Relaxed structures from a DFT study of an O vacancy near the interface of amorphous HfO2 on amorphous InGaZnO4

They can include metastable forms and reference structures, such as a clean host or a free molecule. Learned potentials proposed many of the starting structures, and made any amorphous part.

A periodic cell (Ga40Hf80In40O319Zn40, charge +2), relaxed in HSE06:
519
Lattice="11 11 0 -11 11 0 0 0 26.3517" pbc="T T T"
O -4.921 8.381 0.126
O -3.123 11.988 0.087
In -9.245 9.288 0.225
In 1.818 9.26 0.217
O 4.402 5.772 0.42
O 5.17 11.043 0.375
O 4.391 16.751 0.443
O -5.835 11.075 0.489
O 3.663 8.347 0.603
Ga 0.866 4.282 0.715
O -7.538 8.277 0.689
Ga 0.909 15.304 0.73
In -1.475 2.09 0.881
O -0.616 5.541 0.873
In -1.479 13.127 0.882
O -0.619 16.556 0.874
Zn -5.75 12.991 1.049
Zn 5.191 12.979 1.007
O 0.324 7.887 1.073
O 0.282 18.903 1.098
O 7.126 9.515 1.336
O -3.316 9.726 1.546
Zn -3.942 7.594 1.687
O -3.773 16.463 1.724
O -3.768 5.452 1.768
Zn 7.045 7.512 1.783
In -1.241 9.542 1.846
In -6.152 9.562 1.832
O -10.19 10.248 1.849
O 0.807 10.23 1.819
In -1.225 20.512 1.837
In 4.883 9.637 1.891
In -9.085 12.012 1.911
In 1.883 12.001 1.909
O 0.746 2.78 1.973
O 1.878 5.314 1.962
Zn 7.256 11.493 1.982
O 0.851 13.847 2.026
O 1.872 16.368 1.963
Zn -3.694 11.565 2.074
In 3.677 6.585 2.189
O -7.338 13.138 2.222
O 3.656 13.108 2.211
Ga -1.951 16.479 2.239
In 3.679 17.597 2.233
Ga -1.953 5.461 2.262
O -2.105 7.441 2.315
O 6.659 13.378 2.301
O -2.116 18.507 2.302
O -4.326 13.426 2.359
Ga 0.7 6.711 2.455
O 9.216 11.562 2.482
Ga 0.701 17.753 2.485
O -1.691 11.814 2.626
O -1.732 14.632 2.645
O -1.764 3.556 2.651
O 5.371 7.748 2.769
O -5.608 7.763 2.804
Zn 6.177 15.18 2.846
Zn 2.988 3.777 2.899
O -7.769 10.438 2.854
O 3.223 10.427 2.862
Zn 2.937 14.75 2.891
Zn -4.763 15.199 2.981
O 2.046 7.797 3.059
O 2.018 18.809 3.148
O -5.118 10.859 3.388
O 5.884 10.915 3.4
O 4.501 15.856 3.432
O 4.53 4.899 3.462
O -0.495 5.851 3.61
Ga -9.345 9.602 3.576
Ga 1.623 9.572 3.572
O -0.523 16.906 3.617
Zn -6.75 11.918 3.735
In 0.14 3.775 3.789
Zn 4.209 11.936 3.752
In 0.131 14.823 3.808
O -0.596 9.27 3.906
Zn -2.821 13.44 3.872
Zn 8.068 13.461 3.865
O -0.652 20.273 3.923
O -9.788 11.603 4.086
O 1.236 11.591 4.085
In -1.829 7.598 4.514
O -3.318 17.023 4.539
In -1.843 18.602 4.538
O 2.022 4 4.578
O -3.286 6.009 4.559
In 10.199 11.334 4.588
In -0.784 11.356 4.59
O 2.014 15.026 4.592
In -5.159 7.219 4.774
In 5.794 7.214 4.774
Ga -4.132 10.393 4.838
Ga 6.861 10.408 4.845
O 3.693 6.847 4.947
O -3.651 8.673 4.949
O 7.309 8.677 4.896
O 3.727 17.843 4.919
O -4.219 14.313 5.013
O 6.728 14.305 5.028
O -0.763 2.592 5.193
O -2.803 11.694 5.216
O 8.186 11.723 5.18
O -0.777 13.625 5.199
O -8.914 9.438 5.425
O 2.063 9.406 5.421
O -7.247 12.691 5.412
O 3.735 12.684 5.436
In 3.641 4.851 5.548
In 3.661 15.854 5.532
Ga -3.73 4.829 5.895
Ga -3.724 15.84 5.899
Ga -7.97 8.02 6.1
Ga 3.021 8.021 6.143
In -8.977 11.607 6.086
In 2.012 11.59 6.096
Zn -5.56 13.168 6.075
Zn 5.413 13.176 6.102
O -5.343 5.641 6.301
O -5 11.093 6.313
O 6.004 11.095 6.323
O -5.346 16.637 6.302
O -1.044 7.48 6.452
O -0.033 10.73 6.489
O -1.065 18.492 6.474
O -0.035 21.721 6.485
O -6.216 8.482 6.688
O 4.789 8.482 6.69
Zn 0.404 8.78 6.779
Zn 0.415 19.777 6.778
Ga -0.348 3.027 6.941
Ga -0.354 14.036 6.951
Ga -3.249 11.975 7.088
Ga 7.751 11.989 7.084
O 1.85 18.411 7.348
O 0.088 4.742 7.416
O -2.658 4.884 7.396
O 1.848 7.421 7.397
O 0.085 15.751 7.426
O -2.658 15.892 7.4
Ga 4.893 10.149 7.465
Ga -6.111 10.152 7.454
O 3.325 15.506 7.547
O 1.008 1.895 7.601
O 3.312 4.506 7.558
Ga -1.219 6.072 7.576
O 1.004 12.9 7.602
Ga -1.22 17.079 7.595
Zn -5.454 6.974 7.738
Zn 5.552 6.968 7.741
O -7.856 10.699 7.692
O 3.139 10.673 7.69
O -4.508 13.252 7.693
O 6.488 13.255 7.699
O -1.799 2.159 7.76
O -1.798 13.163 7.771
O 8.459 10.576 8.027
Zn 1.756 5.596 8.095
O -2.538 10.579 8.051
Zn 1.767 16.597 8.072
In -0.607 11.37 8.436
In 10.395 11.36 8.423
O -3.825 7.295 8.7
O 7.181 7.296 8.699
O 0.595 9.524 8.826
O 0.606 20.515 8.827
In -3.196 3.463 8.93
In -3.197 14.458 8.932
O -5.243 10.419 9.018
O 5.76 10.42 9.026
Zn 2.04 2.247 9.16
Zn 2.032 13.251 9.162
Ga 4.21 4.531 9.258
O 4.501 6.437 9.256
O -0.754 6.655 9.319
In -3.449 9.205 9.268
In 7.559 9.206 9.266
Ga -8.616 9.993 9.251
Ga 2.376 9.986 9.26
Ga 4.209 15.532 9.252
O 4.502 17.435 9.258
O -0.756 17.659 9.334
Zn -5.498 12.381 9.455
Zn 5.5 12.386 9.458
O -7.058 13.681 9.547
O 3.936 13.682 9.545
O -7.365 8.9 10.013
O 3.638 8.904 10.019
O -4.894 15.49 9.992
O 6.104 15.486 9.995
O 2.396 5.389 10.102
Ga -0.111 8.317 10.054
O 2.391 16.39 10.092
Ga -0.102 19.319 10.065
O -8.843 11.462 10.273
O 2.148 11.464 10.27
O -3.831 12.965 10.291
O 7.172 12.964 10.28
O -0.919 11.898 10.392
O 10.087 11.89 10.378
Ga 3.148 7.132 10.542
Ga 3.148 18.13 10.539
O -1.99 3.96 10.602
In -4.684 6.606 10.551
In 6.315 6.609 10.552
O -1.731 9.007 10.587
O -2.004 14.966 10.618
O -1.726 20.015 10.588
Ga -1.386 5.688 10.779
Ga -1.39 16.692 10.791
O 1.361 2.742 10.942
O 1.352 13.745 10.942
O 1.384 7.905 11.056
O -4.525 8.785 11.088
O 6.481 8.783 11.083
Ga -6.102 9.829 11.13
Ga 4.908 9.833 11.126
O 1.387 18.891 11.069
O -5.971 11.655 11.3
O 5.024 11.662 11.299
In -2.677 11.691 11.383
In 8.328 11.692 11.368
Zn -10.356 11.623 11.541
Ga 1.698 4.4 11.623
O -2.837 6.429 11.607
Zn 0.64 11.624 11.552
In -7.615 12.841 11.573
In 3.377 12.847 11.569
Ga 1.69 15.404 11.618
O -2.841 17.439 11.617
Zn -4.233 14.371 11.699
Zn 6.76 14.367 11.693
O -0.006 5.208 11.894
O -6.469 6.735 11.863
O 4.534 6.734 11.861
O -0.009 16.212 11.902
O 3.483 3.916 12.147
O 3.47 14.922 12.145
In -1.148 3.255 12.474
In -2.43 8.452 12.528
In -1.149 14.258 12.484
In -2.425 19.459 12.529
O 0.291 9.971 12.57
O 0.303 20.964 12.562
O -6.781 9.412 12.808
O 4.242 9.42 12.81
Ga 4.449 5.231 12.885
Ga 1.039 8.34 12.944
O -3.078 13.184 12.905
O 7.925 13.186 12.886
Ga 4.439 16.232 12.887
O -2.889 10.518 13.022
O 8.079 10.519 12.999
Ga 1.043 19.332 12.954
O -4.83 15.54 13.149
O 6.159 15.534 13.146
O -0.224 1.578 13.181
O -0.234 12.582 13.194
O -0.622 7.494 13.329
O -8.351 12.03 13.331
O 2.634 12.038 13.321
O -0.62 18.493 13.336
O 2.002 6.725 13.437
Zn -5.483 8.272 13.523
Zn 5.543 8.299 13.539
O 1.999 17.718 13.464
O 1.167 3.931 13.584
O 1.154 14.93 13.595
Zn -3.26 5.804 13.696
Zn -3.264 16.814 13.698
O -3.778 7.643 13.824
O 7.242 7.661 13.851
Zn -0.753 10.741 13.942
Zn 10.277 10.735 13.936
O -1.615 4.625 13.979
O -1.616 15.631 13.991
Hf 0.222 5.745 14.108
Zn 3.251 10.343 14.143
Hf 0.22 16.742 14.124
Zn -7.75 10.328 14.164
Hf 1.43 2.139 14.454
Hf 1.421 13.135 14.465
Hf -3.58 12.003 14.646
Hf 7.412 11.988 14.617
O 4.249 5.544 14.71
O 1.836 8.876 14.737
O 4.241 16.536 14.713
O 1.814 19.862 14.77
O -5.343 13.287 15.1
O 5.645 13.274 15.081
Hf 2.981 7.169 15.254
O -6.31 8.225 15.344
Hf 2.965 18.149 15.283
O 4.721 8.229 15.361
O -2.044 10.923 15.404
O 8.961 10.911 15.363
Hf -5.347 15.267 15.415
Hf 5.654 15.255 15.395
O -10.343 11.326 15.516
O 0.647 11.335 15.52
O -3.666 5.202 15.643
O -3.665 16.21 15.643
O 6.087 10.844 15.725
O -4.924 10.853 15.73
O -2.559 13.39 15.734
O 8.433 13.378 15.695
O 1.64 5.7 15.805
O -8.129 13.632 15.848
O 2.87 13.639 15.845
O 1.628 16.679 15.846
O 0.102 2.806 15.922
O -0.806 6.034 15.89
O -0.807 17.052 15.907
O 0.11 13.815 15.954
O -7.662 10.745 16.076
O 3.324 10.765 16.05
Hf -1.83 4.299 16.179
Hf -1.841 15.319 16.185
Hf -1.006 1.185 16.537
Hf -6.487 12.275 16.529
Hf 4.504 12.279 16.522
Hf -1 12.184 16.586
Hf -9.716 9.745 16.726
Hf 1.295 9.751 16.701
Hf -5.198 9.067 16.793
Hf 5.854 9.063 16.799
O -3.524 8.071 16.948
O 7.515 8.015 17.038
O 2.39 7.879 17.128
O -0.212 8.279 17.127
O 2.359 18.869 17.156
O 5.387 15.334 17.337
O -0.243 19.284 17.251
Hf 0.589 6.428 17.415
O -5.594 15.321 17.36
Hf 1.75 3.361 17.471
Hf 1.737 14.375 17.469
Hf 0.561 17.425 17.457
O -0.121 4.364 17.626
O -0.152 15.37 17.662
O -0.555 10.619 17.831
O 10.451 10.638 17.822
O -2.701 4.677 17.944
O -5.95 7.434 17.924
O 5.086 7.444 17.935
O 5.84 12.524 18.034
O -2.708 15.684 17.959
Hf -1.976 8.771 18.132
O -5.166 12.471 18.053
Hf -4.289 6.137 18.16
Hf -4.274 17.146 18.215
Hf -2.01 19.77 18.238
O -1.664 2.057 18.258
O 2.223 10.28 18.348
O -1.694 12.986 18.323
O -7.537 13.296 18.263
O 3.448 13.305 18.254
O -8.769 10.265 18.366
O 2.096 5.163 18.527
O -5.936 9.929 18.547
O 5.068 9.972 18.486
O 7.907 10.434 18.524
O -3.062 10.409 18.59
O 2.05 16.175 18.567
O 1.018 1.987 18.653
O 1.005 13.009 18.657
Hf -7.497 8.508 19.02
Hf 3.522 8.525 18.996
O -2.895 7.21 19.201
Hf -5.781 14.211 19.153
Hf 5.189 14.263 19.151
Hf -1.182 3.852 19.289
O -0.426 6.127 19.305
Hf -1.201 14.769 19.295
O -0.489 17.163 19.367
O -2.948 18.233 19.379
Hf 9.702 11.526 19.577
O -5.214 5.331 19.701
O 1.652 7.788 19.677
Hf 6.291 11.313 19.707
Hf -1.363 11.418 19.655
Hf -8.458 11.858 19.673
Hf 2.537 11.861 19.659
O -5.206 16.314 19.729
O 1.594 18.795 19.71
Hf -4.709 11.244 19.767
O -1.035 8.933 19.975
O -4.186 13.476 20.204
O 6.799 13.572 20.183
O -1.292 20.183 20.173
Hf 1.382 5.782 20.345
O -6.466 12.25 20.377
O 4.537 12.294 20.353
Hf 1.325 16.783 20.386
O -2.397 4.815 20.528
O -2.441 15.719 20.519
O 4.256 7.608 20.644
O -8.056 9.931 20.644
O 3.018 9.936 20.592
O -10.485 11.223 20.583
O 0.49 11.175 20.61
O 0.435 4.053 20.707
O -6.791 7.603 20.674
O 0.366 15.043 20.733
O -1.313 2.284 20.758
O 8.112 11.35 20.844
O -1.354 13.208 20.796
O -6.844 14.798 20.776
O 4.115 14.85 20.784
Hf -1.749 6.709 20.882
Hf 0.788 9.128 21.032
O -2.907 11.159 20.954
Hf -1.799 17.553 21.006
Hf 0.83 20.184 21.081
O 6.136 9.843 21.369
O -8.732 12.99 21.396
O 2.239 12.994 21.368
O -5.021 9.901 21.459
Hf 4.666 5.69 21.561
Hf 4.639 16.718 21.589
O 0.155 7.017 21.737
Hf -3.449 3.555 21.762
Hf -3.424 14.45 21.792
O 0.101 17.997 21.781
Hf 0.382 2.262 21.858
O 2.553 5.924 21.949
O -3.087 7.808 21.88
Hf 0.357 13.227 21.878
Hf 8.236 9.735 21.971
O 2.504 16.923 21.99
Hf 4.252 9.207 22.173
O -3.004 18.761 22.197
O -4.521 5.208 22.267
Hf -6.82 9.212 22.259
Hf -6.876 13.299 22.304
Hf 4.091 13.337 22.294
O -4.502 16.124 22.287
Hf -3.101 9.762 22.413
O -0.672 20.572 22.53
O 2.096 8.667 22.559
O -0.927 9.53 22.579
O 2.073 19.664 22.618
O 4.111 11.198 22.765
O -2.093 5.551 22.877
O -6.968 11.206 22.858
O -4.838 13.384 22.914
O 6.099 13.509 22.879
O -2.108 16.434 22.877
O 5.154 7.308 23.042
O -5.921 7.388 23.096
O 4.114 4.236 23.179
O 4.1 15.291 23.225
O -2.392 2.839 23.366
Hf 1.529 6.955 23.409
O 0.583 11.793 23.447
O -2.292 13.793 23.352
Hf 1.508 17.935 23.446
O 0.525 0.814 23.451
O 0.356 3.38 23.523
Hf -3.768 6.702 23.536
O 0.389 14.363 23.542
Hf -3.845 17.536 23.644
O 8.41 10.398 23.904
O -3.747 8.722 24.126
O -2.488 11.046 24.055
O 3.198 13.021 24.221
O -7.755 13.098 24.299
Hf -1.335 4.383 24.372
O 3.965 9.225 24.413
Hf -0.586 10.383 24.382
Hf -1.314 15.348 24.409
Hf -0.598 21.322 24.401
O -7.065 9.263 24.527
O 6.139 11.368 24.507
O 0.084 6.003 24.569
O 2.986 6.321 24.627
O -4.877 11.246 24.59
Hf -3.718 12.942 24.628
O 0.071 17 24.604
Hf 7.057 13.2 24.681
O 2.945 17.364 24.718
Hf 4.108 11.197 24.792
O -5.126 5.829 24.88
O 0.654 8.604 24.886
Hf -6.875 11.236 24.882
O -5.199 16.605 24.869
O 0.561 19.62 24.91
Hf 1.17 2.019 24.989
Hf 1.208 13.021 24.994
Hf 4 4.29 25.13
Hf 4.594 7.371 25.24
O 6.534 8.225 25.151
Hf 3.98 15.43 25.186
O -2.516 6.346 25.274
Hf -6.409 7.449 25.334
O -2.505 17.247 25.262
O -2.819 3.662 25.689
Hf 7.232 10.053 25.672
O 5.459 14.031 25.725
O -2.764 14.535 25.699
Hf -3.699 9.973 25.793
O -5.458 13.997 25.755
O -0.238 0.731 25.898
O -0.291 3.268 25.932
Hf -0.808 7.241 25.867
O -1.66 9.203 25.921
O -0.202 11.776 25.928
Hf -0.862 18.206 25.907
O 2.228 3.679 25.975
O -0.233 14.297 25.969
O 2.278 14.666 25.988
O -1.733 20.219 26.047
O 2.394 11.329 26.087
O -8.642 11.364 26.107
Zn -3.998 5.101 26.261
O 7.902 12.012 26.315
Zn -4.179 15.747 26.316
